Relaxed structures from a DFT study of Mo on Ag's site at the coherent twin boundary on (111) in Ag (Fm-3m)

They can include metastable forms and reference structures, such as a clean host or a free molecule. Learned potentials proposed many of the starting structures, and made any amorphous part.

A guest at one site (Ag167Mo, net moment 3.4 μB), relaxed in r2SCAN:
168
Lattice="8.7081 -5.0276 0 0 10.0552 0 0 0 33.2044" pbc="T T T"
Ag 1.452 -0.838 2.349
Ag 0 1.677 2.349
Ag 7.256 4.189 2.349
Ag 5.801 -3.349 2.351
Ag 4.351 -0.836 2.358
Ag 7.257 -0.841 2.358
Ag 2.907 1.678 2.351
Ag 5.808 1.678 2.358
Ag 1.451 4.186 2.358
Ag 4.357 4.191 2.358
Ag 0 6.699 2.351
Ag 2.9 6.705 2.358
Ag 7.252 -4.187 4.716
Ag 2.897 -1.672 4.731
Ag 5.798 -1.674 4.725
Ag 1.456 0.841 4.716
Ag 4.36 0.843 4.725
Ag 7.258 0.83 4.725
Ag 0 3.345 4.731
Ag 2.91 3.354 4.725
Ag 5.812 3.355 4.731
Ag 1.45 5.858 4.725
Ag 4.348 5.871 4.725
Ag 0 8.374 4.716
Ag 4.345 -2.509 7.104
Ag 7.247 -2.511 7.104
Mo 0 0 7.104
Ag 2.91 0.008 7.104
Ag 5.805 0 7.104
Ag 1.462 2.516 7.104
Ag 4.363 2.519 7.104
Ag 7.26 2.504 7.104
Ag 0 5.017 7.104
Ag 2.903 5.028 7.104
Ag 5.798 5.035 7.104
Ag 1.448 7.531 7.104
Ag 7.252 -4.187 9.493
Ag 2.897 -1.672 9.478
Ag 5.798 -1.674 9.483
Ag 1.456 0.841 9.493
Ag 4.36 0.843 9.483
Ag 7.258 0.83 9.483
Ag 0 3.345 9.478
Ag 2.91 3.354 9.483
Ag 5.812 3.355 9.478
Ag 1.45 5.858 9.483
Ag 4.348 5.871 9.483
Ag 0 8.374 9.493
Ag 5.801 -3.349 11.857
Ag 1.452 -0.838 11.859
Ag 4.351 -0.836 11.851
Ag 7.257 -0.841 11.851
Ag 0 1.677 11.859
Ag 2.907 1.678 11.857
Ag 5.808 1.678 11.851
Ag 1.451 4.186 11.851
Ag 4.357 4.191 11.851
Ag 7.256 4.189 11.859
Ag 0 6.699 11.857
Ag 2.9 6.705 11.851
Ag 4.352 -2.512 14.226
Ag 7.256 -2.513 14.223
Ag 0 0 14.226
Ag 2.904 0.001 14.223
Ag 5.805 0 14.22
Ag 1.452 2.514 14.223
Ag 4.357 2.515 14.226
Ag 7.257 2.513 14.223
Ag 0 5.025 14.226
Ag 2.903 5.028 14.22
Ag 5.805 5.028 14.223
Ag 1.451 7.54 14.223
Ag 7.256 -4.19 16.593
Ag 2.901 -1.675 16.594
Ag 5.806 -1.676 16.593
Ag 1.452 0.838 16.593
Ag 4.354 0.837 16.593
Ag 7.256 0.838 16.593
Ag 0 3.35 16.594
Ag 2.902 3.352 16.593
Ag 5.807 3.353 16.594
Ag 1.452 5.866 16.593
Ag 4.354 5.865 16.593
Ag 0 8.379 16.593
Ag 5.805 -3.352 18.963
Ag 1.451 -0.838 18.964
Ag 4.354 -0.839 18.963
Ag 7.258 -0.838 18.963
Ag 0 1.675 18.964
Ag 2.903 1.676 18.963
Ag 5.805 1.677 18.963
Ag 1.45 4.19 18.963
Ag 4.354 4.189 18.963
Ag 7.257 4.19 18.964
Ag 0 6.703 18.963
Ag 2.903 6.704 18.963
Ag 4.354 -2.514 21.334
Ag 7.256 -2.513 21.332
Ag 0 0 21.334
Ag 2.903 0 21.332
Ag 5.805 0 21.331
Ag 1.452 2.514 21.332
Ag 4.354 2.514 21.334
Ag 7.257 2.513 21.332
Ag 0 5.028 21.334
Ag 2.903 5.028 21.331
Ag 5.805 5.028 21.332
Ag 1.452 7.541 21.332
Ag 7.257 -4.19 23.706
Ag 2.902 -1.676 23.706
Ag 5.806 -1.675 23.706
Ag 1.451 0.838 23.706
Ag 4.354 0.837 23.706
Ag 7.256 0.838 23.706
Ag 0 3.351 23.706
Ag 2.902 3.352 23.706
Ag 5.806 3.352 23.706
Ag 1.452 5.866 23.706
Ag 4.354 5.865 23.706
Ag 0 8.379 23.706
Ag 4.354 -2.514 26.079
Ag 7.256 -2.513 26.081
Ag 0 0 26.079
Ag 2.903 0 26.081
Ag 5.805 0 26.082
Ag 1.452 2.514 26.081
Ag 4.354 2.514 26.079
Ag 7.257 2.513 26.081
Ag 0 5.028 26.079
Ag 2.903 5.028 26.082
Ag 5.805 5.028 26.081
Ag 1.452 7.541 26.081
Ag 5.805 -3.352 28.45
Ag 1.451 -0.838 28.448
Ag 0 1.675 28.448
Ag 2.903 1.676 28.45
Ag 7.257 4.19 28.448
Ag 0 6.703 28.45
Ag 4.354 -0.839 28.45
Ag 7.258 -0.838 28.45
Ag 5.805 1.677 28.45
Ag 1.45 4.19 28.45
Ag 4.354 4.189 28.45
Ag 2.903 6.704 28.45
Ag 7.256 -4.19 30.819
Ag 2.901 -1.675 30.819
Ag 5.806 -1.676 30.82
Ag 1.452 0.838 30.819
Ag 4.354 0.837 30.82
Ag 7.256 0.838 30.82
Ag 0 3.35 30.819
Ag 2.902 3.352 30.82
Ag 5.807 3.353 30.819
Ag 1.452 5.866 30.82
Ag 4.354 5.865 30.82
Ag 0 8.379 30.819
Ag 4.352 -2.512 33.187
Ag 7.256 -2.513 33.19
Ag 0 0 33.187
Ag 2.904 0.001 33.19
Ag 5.805 0 33.193
Ag 1.452 2.514 33.19
Ag 4.357 2.515 33.187
Ag 7.257 2.513 33.19
Ag 0 5.025 33.187
Ag 2.903 5.028 33.193
Ag 5.805 5.028 33.19
Ag 1.451 7.54 33.19

A guest at one site (Ag167Mo, net moment 3.4 μB), relaxed in r2SCAN:
168
Lattice="8.7081 -5.0276 0 0 10.0552 0 0 0 33.2044" pbc="T T T"
Ag 8.702 -3.348 2.348
Ag 2.908 1.679 2.348
Ag 1.451 9.211 2.348
Ag 5.801 -3.349 2.355
Ag 4.352 -0.837 2.356
Ag 7.252 -0.835 2.355
Ag 5.81 1.679 2.355
Ag 1.451 4.188 2.356
Ag 4.359 4.192 2.355
Ag 7.258 4.191 2.356
Ag 0 6.698 2.355
Ag 2.903 6.698 2.355
Ag 5.805 -1.676 4.73
Ag 8.705 -1.671 4.729
Mo 1.451 0.838 4.728
Ag 4.36 0.838 4.729
Ag 7.257 0.838 4.729
Ag 8.705 3.346 4.729
Ag 2.906 3.357 4.729
Ag 5.806 3.352 4.73
Ag 1.451 5.865 4.73
Ag 4.354 5.866 4.729
Ag 7.251 5.866 4.729
Ag 2.905 8.374 4.729
Ag 4.357 -2.516 7.108
Ag 7.257 -2.514 7.108
Ag 2.907 -0.003 7.114
Ag 5.809 -0.002 7.108
Ag 1.451 2.519 7.114
Ag 4.353 2.513 7.108
Ag 7.254 2.512 7.108
Ag 0 5.032 7.108
Ag 2.903 5.032 7.108
Ag 5.802 5.026 7.108
Ag 8.703 5.025 7.114
Ag 1.451 7.542 7.108
Ag 5.805 -1.676 9.478
Ag 8.707 -1.673 9.488
Ag 1.451 0.838 9.482
Ag 4.357 0.837 9.488
Ag 7.257 0.838 9.481
Ag 8.706 3.349 9.488
Ag 2.904 3.355 9.488
Ag 5.805 3.352 9.478
Ag 1.451 5.866 9.478
Ag 4.354 5.866 9.481
Ag 7.254 5.865 9.488
Ag 2.905 8.377 9.488
Ag 5.803 -3.349 11.853
Ag 1.451 -0.838 11.851
Ag 4.354 -0.838 11.855
Ag 7.254 -0.837 11.853
Ag 0 1.676 11.851
Ag 2.903 1.676 11.851
Ag 5.808 1.678 11.853
Ag 1.451 4.19 11.855
Ag 4.357 4.191 11.853
Ag 7.257 4.19 11.855
Ag 0.001 6.7 11.853
Ag 2.902 6.7 11.853
Ag 7.257 -2.514 14.221
Ag 0 0 14.222
Ag 2.902 0 14.222
Ag 5.805 0.002 14.224
Ag 8.707 -0.001 14.224
Ag 1.451 2.514 14.222
Ag 4.354 2.514 14.221
Ag 7.258 2.514 14.224
Ag 2.904 5.026 14.224
Ag 5.806 5.029 14.224
Ag 1.451 7.542 14.221
Ag 4.352 7.541 14.224
Ag 7.258 -4.19 16.593
Ag 2.902 -1.675 16.593
Ag 5.806 -1.676 16.591
Ag 1.451 0.838 16.591
Ag 4.353 0.838 16.593
Ag 7.257 0.838 16.594
Ag 0 3.351 16.593
Ag 2.902 3.351 16.593
Ag 5.805 3.352 16.591
Ag 1.451 5.866 16.591
Ag 4.354 5.866 16.594
Ag 0 8.38 16.593
Ag 5.806 -3.351 18.962
Ag 1.451 -0.837 18.962
Ag 4.355 -0.838 18.962
Ag 7.257 -0.839 18.962
Ag 0.001 1.675 18.962
Ag 2.902 1.675 18.962
Ag 5.805 1.676 18.962
Ag 1.451 4.191 18.962
Ag 4.354 4.189 18.962
Ag 7.256 4.189 18.962
Ag 0.001 6.704 18.962
Ag 2.902 6.704 18.962
Ag 4.354 -2.514 21.332
Ag 7.258 -2.514 21.332
Ag 0 0 21.332
Ag 2.903 0 21.332
Ag 5.806 0 21.332
Ag 1.451 2.514 21.332
Ag 4.353 2.513 21.332
Ag 7.257 2.513 21.332
Ag 0 5.028 21.332
Ag 2.903 5.028 21.332
Ag 5.805 5.028 21.332
Ag 1.451 7.543 21.332
Ag 7.256 -4.19 23.706
Ag 2.903 -1.676 23.706
Ag 5.806 -1.676 23.704
Ag 1.451 0.838 23.704
Ag 4.355 0.838 23.706
Ag 7.257 0.838 23.708
Ag 0 3.352 23.706
Ag 2.903 3.352 23.706
Ag 5.805 3.352 23.704
Ag 1.451 5.866 23.704
Ag 4.354 5.866 23.708
Ag 0 8.379 23.706
Ag 4.355 -2.513 26.08
Ag 7.257 -2.514 26.079
Ag 0.001 0 26.078
Ag 2.902 0 26.078
Ag 5.805 -0.001 26.08
Ag 1.451 2.513 26.078
Ag 4.354 2.514 26.079
Ag 7.256 2.515 26.08
Ag 0.001 5.028 26.08
Ag 2.902 5.028 26.08
Ag 5.806 5.026 26.08
Ag 1.451 7.542 26.079
Ag 5.806 -3.352 28.449
Ag 1.451 -0.838 28.449
Ag 4.353 -0.837 28.449
Ag 7.257 -0.838 28.449
Ag 0 1.676 28.449
Ag 2.903 1.676 28.449
Ag 5.805 1.675 28.449
Ag 1.451 4.188 28.449
Ag 4.353 4.19 28.449
Ag 7.258 4.191 28.449
Ag -0.001 6.704 28.449
Ag 2.903 6.704 28.449
Ag 7.256 -4.189 30.82
Ag 2.902 -1.677 30.82
Ag 5.803 -1.674 30.816
Ag 1.451 0.838 30.817
Ag 4.355 0.839 30.82
Ag 7.257 0.838 30.821
Ag -0.001 3.352 30.82
Ag 2.904 3.352 30.82
Ag 5.808 3.353 30.816
Ag 1.451 5.862 30.816
Ag 4.354 5.866 30.821
Ag 0 8.379 30.82
Ag 4.351 -2.513 33.19
Ag 7.252 -2.511 33.186
Ag 0 0 33.185
Ag 2.903 0 33.185
Ag 5.803 0.002 33.19
Ag 1.451 2.514 33.185
Ag 4.358 2.516 33.186
Ag 7.259 2.515 33.19
Ag 0 5.025 33.19
Ag 2.903 5.025 33.19
Ag 5.808 5.029 33.19
Ag 1.451 7.537 33.186

A guest at one site (Ag167Mo, net moment 3.4 μB), relaxed in r2SCAN:
168
Lattice="8.7081 -5.0276 0 0 10.0552 0 0 0 33.2044" pbc="T T T"
Ag 5.805 -3.352 2.359
Ag 8.702 -3.352 2.359
Ag 4.357 -0.843 2.359
Ag 7.257 -0.838 2.359
Mo 2.903 1.676 2.359
Ag 5.811 1.676 2.359
Ag 1.448 4.195 2.359
Ag 4.357 4.195 2.359
Ag 7.257 4.19 2.359
Ag 0 6.703 2.359
Ag 2.903 6.703 2.359
Ag 1.448 9.212 2.359
Ag 2.903 -1.674 4.732
Ag 5.81 -1.679 4.733
Ag 1.446 0.835 4.739
Ag 4.359 0.835 4.739
Ag 7.261 0.835 4.733
Ag 8.704 3.349 4.733
Ag 0.001 3.351 4.732
Ag 2.903 3.358 4.739
Ag 5.804 3.351 4.732
Ag 1.451 5.871 4.733
Ag 4.354 5.871 4.733
Ag 7.252 5.863 4.733
Ag 4.354 -2.511 7.107
Ag 7.259 -2.515 7.107
Ag 2.903 0 7.111
Ag 5.809 -0.002 7.111
Ag 1.451 2.514 7.111
Ag 4.354 2.514 7.111
Ag 7.255 2.512 7.107
Ag 0.003 5.027 7.107
Ag 2.903 5.032 7.111
Ag 5.803 5.027 7.107
Ag 8.704 5.025 7.111
Ag 1.451 7.544 7.107
Ag 5.807 -1.678 9.483
Ag 8.707 -1.675 9.483
Ag 1.451 0.838 9.482
Ag 4.354 0.838 9.482
Ag 7.259 0.838 9.483
Ag 8.707 3.35 9.483
Ag 2.903 3.352 9.482
Ag 5.807 3.353 9.483
Ag 1.45 5.867 9.483
Ag 4.355 5.867 9.483
Ag 7.255 5.865 9.483
Ag 2.903 8.378 9.483
Ag 5.805 -3.352 11.856
Ag 1.452 -0.838 11.851
Ag 4.354 -0.838 11.851
Ag 7.256 -0.838 11.852
Ag 0 1.676 11.851
Ag 2.903 1.676 11.852
Ag 5.805 1.676 11.851
Ag 1.451 4.189 11.851
Ag 4.354 4.189 11.851
Ag 7.257 4.19 11.852
Ag 0 6.703 11.856
Ag 2.903 6.703 11.852
Ag 4.353 -2.514 14.222
Ag 7.257 -2.513 14.222
Ag 0.001 0 14.222
Ag 2.903 0 14.222
Ag 5.805 0 14.222
Ag 1.452 2.514 14.222
Ag 4.354 2.514 14.222
Ag 7.256 2.515 14.222
Ag 0 5.027 14.222
Ag 2.903 5.027 14.222
Ag 5.806 5.027 14.222
Ag 1.452 7.542 14.222
Ag 7.257 -4.19 16.591
Ag 2.903 -1.677 16.592
Ag 5.805 -1.675 16.591
Ag 1.452 0.838 16.591
Ag 4.353 0.838 16.591
Ag 7.256 0.838 16.591
Ag -0.001 3.352 16.592
Ag 2.903 3.351 16.591
Ag 5.806 3.352 16.592
Ag 1.452 5.865 16.591
Ag 4.354 5.865 16.591
Ag 0 8.38 16.591
Ag 5.805 -3.352 18.961
Ag 1.451 -0.838 18.961
Ag 4.354 -0.838 18.961
Ag 7.257 -0.838 18.961
Ag 0 1.676 18.961
Ag 2.903 1.676 18.961
Ag 5.805 1.676 18.961
Ag 1.452 4.189 18.961
Ag 4.354 4.189 18.961
Ag 7.257 4.19 18.961
Ag 0 6.703 18.961
Ag 2.903 6.703 18.961
Ag 4.354 -2.513 21.331
Ag 7.257 -2.514 21.331
Ag -0.001 0 21.33
Ag 2.903 0.001 21.33
Ag 5.806 0 21.33
Ag 1.452 2.513 21.33
Ag 4.353 2.513 21.33
Ag 7.256 2.514 21.331
Ag 0 5.027 21.331
Ag 2.903 5.029 21.33
Ag 5.805 5.027 21.331
Ag 1.452 7.542 21.331
Ag 2.903 -1.675 23.705
Ag 5.806 -1.675 23.705
Ag 1.452 0.838 23.703
Ag 4.354 0.838 23.703
Ag 7.257 0.837 23.705
Ag 0 3.352 23.705
Ag 2.903 3.351 23.703
Ag 5.805 3.352 23.705
Ag 8.707 3.352 23.705
Ag 1.452 5.866 23.705
Ag 4.353 5.866 23.705
Ag 7.257 5.864 23.705
Ag 4.355 -2.513 26.078
Ag 7.257 -2.515 26.078
Ag 0.001 0.001 26.078
Ag 2.903 0 26.079
Ag 5.804 0.001 26.078
Ag 1.451 2.514 26.079
Ag 4.354 2.514 26.079
Ag 7.257 2.513 26.078
Ag 0.001 5.028 26.078
Ag 2.903 5.026 26.078
Ag 5.805 5.028 26.078
Ag 1.451 7.542 26.078
Ag 5.805 -3.352 28.45
Ag 1.452 -0.839 28.449
Ag 4.354 -0.839 28.449
Ag 7.254 -0.836 28.445
Ag -0.001 1.676 28.449
Ag 2.903 1.676 28.447
Ag 5.806 1.676 28.449
Ag 1.451 4.19 28.449
Ag 4.355 4.19 28.449
Ag 7.259 4.191 28.445
Ag 0 6.703 28.45
Ag 2.903 6.701 28.445
Ag 7.259 -4.188 30.819
Ag 5.803 -1.675 30.819
Ag 8.704 -1.674 30.815
Ag 1.451 0.838 30.815
Ag 4.354 0.838 30.815
Ag 7.255 0.84 30.819
Ag 2.903 3.352 30.815
Ag 5.809 3.354 30.815
Ag 1.451 5.863 30.819
Ag 4.354 5.863 30.819
Ag 0.003 8.38 30.819
Ag 2.903 8.375 30.815
Ag 7.252 -2.511 33.189
Ag 0.001 0.001 33.19
Ag 2.903 -0.006 33.183
Ag 5.804 0.001 33.19
Ag 8.704 0.003 33.189
Ag 1.446 2.517 33.183
Ag 4.359 2.517 33.183
Ag 7.261 2.516 33.189
Ag 2.903 5.026 33.19
Ag 5.81 5.03 33.189
Ag 1.451 7.536 33.189
Ag 4.354 7.536 33.189

A guest at one site (Ag167Mo, net moment 3.3 μB), relaxed in r2SCAN:
168
Lattice="8.7081 -5.0276 0 0 10.0552 0 0 0 33.2044" pbc="T T T"
Ag 5.807 -3.352 2.362
Ag 1.457 -0.841 2.369
Ag 4.359 -0.84 2.363
Ag 7.257 -0.833 2.363
Ag 0 1.682 2.369
Ag 2.901 1.675 2.362
Ag 5.801 1.673 2.363
Ag 1.451 4.195 2.363
Ag 4.35 4.187 2.363
Ag 7.251 4.187 2.369
Ag 0 6.705 2.362
Ag 2.907 6.701 2.363
Ag 7.256 -4.189 4.736
Ag 2.907 -1.678 4.736
Ag 5.808 -1.677 4.732
Ag 1.452 0.838 4.736
Ag 4.352 0.836 4.732
Ag 7.256 0.841 4.732
Ag 5.801 3.349 4.736
Ag 0 3.356 4.736
Ag 2.9 3.351 4.732
Ag 1.452 5.868 4.732
Ag 4.356 5.864 4.732
Ag 0 8.379 4.736
Ag 4.357 -2.515 7.111
Ag 7.257 -2.513 7.106
Ag 0 0 7.109
Ag 2.903 -0.001 7.106
Ag 5.805 0 7.106
Ag 1.451 2.515 7.106
Ag 4.351 2.512 7.111
Ag 7.256 2.514 7.106
Ag 0 5.031 7.111
Ag 2.903 5.028 7.106
Ag 5.805 5.027 7.106
Ag 1.452 7.541 7.106
Ag 7.256 -4.19 9.481
Ag 2.903 -1.676 9.48
Ag 5.807 -1.676 9.483
Ag 1.452 0.838 9.481
Ag 4.353 0.837 9.483
Ag 7.256 0.839 9.483
Ag 0 3.352 9.48
Ag 2.901 3.352 9.483
Ag 5.805 3.352 9.48
Ag 1.452 5.867 9.483
Ag 4.355 5.864 9.483
Ag 0 8.379 9.481
Ag 5.806 -3.352 11.852
Ag 1.451 -0.838 11.851
Ag 4.353 -0.839 11.851
Ag 7.258 -0.838 11.851
Ag 0 1.675 11.851
Ag 2.903 1.676 11.852
Ag 5.805 1.677 11.851
Ag 1.45 4.19 11.851
Ag 4.355 4.188 11.851
Ag 7.257 4.19 11.851
Ag 0 6.704 11.852
Ag 2.903 6.705 11.851
Ag 4.354 -2.514 14.223
Ag 7.257 -2.514 14.221
Ag 0 0 14.222
Ag 2.903 0 14.221
Ag 5.805 0 14.219
Ag 1.451 2.514 14.221
Ag 4.354 2.514 14.223
Ag 7.257 2.514 14.221
Ag 0 5.028 14.223
Ag 2.903 5.028 14.219
Ag 5.805 5.028 14.221
Ag 1.452 7.541 14.221
Ag 7.257 -4.19 16.59
Ag 2.902 -1.675 16.591
Ag 5.806 -1.675 16.59
Ag 1.451 0.838 16.59
Ag 4.354 0.837 16.59
Ag 7.256 0.838 16.59
Ag 0 3.351 16.591
Ag 2.902 3.352 16.59
Ag 5.806 3.352 16.591
Ag 1.452 5.866 16.59
Ag 4.354 5.865 16.59
Ag 0 8.38 16.59
Ag 5.804 -3.351 18.959
Ag 1.45 -0.837 18.96
Ag 4.354 -0.838 18.961
Ag 7.257 -0.838 18.961
Ag 0 1.675 18.96
Ag 2.904 1.676 18.959
Ag 5.805 1.676 18.961
Ag 1.451 4.19 18.961
Ag 4.354 4.189 18.961
Ag 7.258 4.19 18.96
Ag 0 6.702 18.959
Ag 2.903 6.704 18.961
Ag 4.354 -2.514 21.331
Ag 7.257 -2.515 21.329
Ag 0 0 21.332
Ag 2.902 0 21.329
Ag 5.805 0 21.329
Ag 1.451 2.513 21.329
Ag 4.354 2.514 21.331
Ag 7.257 2.514 21.329
Ag 0 5.028 21.331
Ag 2.903 5.028 21.329
Ag 5.806 5.028 21.329
Ag 1.451 7.542 21.329
Ag 7.257 -4.19 23.705
Ag 2.901 -1.675 23.703
Ag 5.806 -1.676 23.704
Ag 1.452 0.838 23.705
Ag 4.354 0.837 23.704
Ag 7.256 0.838 23.704
Ag 0 3.35 23.703
Ag 2.902 3.352 23.704
Ag 5.807 3.352 23.703
Ag 1.452 5.866 23.704
Ag 4.354 5.865 23.704
Ag 0 8.379 23.705
Ag 4.352 -2.512 26.075
Ag 7.256 -2.514 26.079
Ag 0 0 26.077
Ag 2.903 0.001 26.079
Ag 5.805 0 26.079
Ag 1.452 2.514 26.079
Ag 4.357 2.515 26.075
Ag 7.257 2.513 26.079
Ag 0 5.025 26.075
Ag 2.903 5.028 26.079
Ag 5.805 5.028 26.079
Ag 1.451 7.541 26.079
Ag 5.801 -3.349 28.445
Ag 1.452 -0.838 28.444
Ag 4.352 -0.836 28.449
Ag 7.256 -0.841 28.449
Ag 0 1.676 28.444
Ag 2.907 1.678 28.445
Ag 5.808 1.677 28.449
Ag 1.452 4.187 28.449
Ag 4.356 4.191 28.449
Ag 7.256 4.189 28.444
Ag 0 6.699 28.445
Ag 2.9 6.704 28.449
Ag 7.251 -4.187 30.812
Ag 2.901 -1.675 30.82
Ag 5.801 -1.673 30.819
Ag 1.457 0.841 30.812
Ag 4.359 0.84 30.819
Ag 7.257 0.833 30.819
Ag 0 3.35 30.82
Ag 2.907 3.354 30.819
Ag 5.807 3.352 30.82
Ag 1.451 5.86 30.819
Ag 4.349 5.868 30.819
Ag 0 8.373 30.812
Ag 4.354 -2.514 33.193
Ag 7.254 -2.509 33.193
Mo 0 0 33.192
Ag 2.909 0 33.193
Ag 5.805 0 33.193
Ag 1.454 2.519 33.193
Ag 4.354 2.514 33.193
Ag 7.254 2.509 33.193
Ag 0 5.028 33.193
Ag 2.903 5.028 33.193
Ag 5.799 5.028 33.193
Ag 1.454 7.536 33.193
